Relaxed crystal structures

Sc2S2BrCl (Pmm2), relaxed in rev-vdW-DF2:
{"group": "Pmm2", "cell": {"a": 3.707, "b": 5.092, "c": 7.659}, "sites": [["Sc", "1a", 0, 0, 0], ["Sc", "1d", 0.5, 0.5, 0.2672], ["S", "1b", 0, 0.5, 0.0349], ["S", "1c", 0.5, 0, 0.2339], ["Br", "1b", 0, 0.5, 0.5138], ["Cl", "1c", 0.5, 0, 0.7793]]}

ScOCl (Pmmn), relaxed in rev-vdW-DF2:
{"group": "Pmmn", "origin": 1, "cell": {"a": 3.463, "b": 3.954, "c": 8.142}, "sites": [["Sc", "2a", 0, 0, 0.1157], ["O", "2b", 0, 0.5, 0.0387], ["Cl", "2b", 0, 0.5, 0.6618]]}

Sc2CCl2 (P-3m1), relaxed in rev-vdW-DF2:
{"group": "P-3m1", "cell": {"a": 3.421, "c": 8.874}, "sites": [["C", "1a", 0, 0, 0], ["Sc", "2d", "1/3", "2/3", 0.1383], ["Cl", "2d", "1/3", "2/3", 0.6742]]}

ScSeCl (Pmmn), relaxed in rev-vdW-DF2:
{"group": "Pmmn", "origin": 1, "cell": {"a": 3.734, "b": 5.355, "c": 7.4}, "sites": [["Sc", "2a", 0, 0, 0.1436], ["Se", "2b", 0, 0.5, 0.1203], ["Cl", "2b", 0, 0.5, 0.6306]]}

ScSCl (P3m1), relaxed in rev-vdW-DF2:
{"group": "P3m1", "cell": {"a": 3.686, "c": 5.868}, "sites": [["Sc", "1a", 0, 0, 0], ["S", "1b", "1/3", "2/3", 0.2154], ["Cl", "1c", "2/3", "1/3", 0.7316]]}

ScSCl (P21/m), relaxed in rev-vdW-DF2:
{"group": "P2_1/m", "cell": {"a": 6.449, "b": 3.691, "c": 5.827, "beta": 89.67}, "sites": [["Sc", "2e", 0.273, 0.25, 0.0081], ["S", "2e", 0.5846, 0.25, 0.7574], ["Cl", "2e", 0.9193, 0.25, 0.2381]]}

ScSeCl (P3m1), relaxed in rev-vdW-DF2:
{"group": "P3m1", "cell": {"a": 3.764, "c": 6.032}, "sites": [["Sc", "1a", 0, 0, 0], ["Se", "1b", "1/3", "2/3", 0.2369], ["Cl", "1c", "2/3", "1/3", 0.7461]]}

ScOCl (R-3m), relaxed in rev-vdW-DF2:
{"group": "R-3m", "cell": {"a": 3.522, "c": 27.304}, "sites": [["Sc", "6c", 0, 0, 0.1177], ["O", "6c", 0, 0, 0.1962], ["Cl", "6c", 0, 0, 0.3892]]}

Sc3C2Cl (P-3m1), relaxed in rev-vdW-DF2:
{"group": "P-3m1", "cell": {"a": 3.38, "c": 8.978}, "sites": [["Sc", "1a", 0, 0, 0], ["C", "2d", "1/3", "2/3", 0.1602], ["Sc", "2d", "1/3", "2/3", 0.726], ["Cl", "1b", 0, 0, 0.5]]}

Sc3C2Cl (P-3m1), relaxed in r2SCAN:
{"group": "P-3m1", "cell": {"a": 3.396, "c": 9.029}, "sites": [["Sc", "1a", 0, 0, 0], ["C", "2d", "1/3", "2/3", 0.1605], ["Sc", "2d", "1/3", "2/3", 0.7276], ["Cl", "1b", 0, 0, 0.5]]}
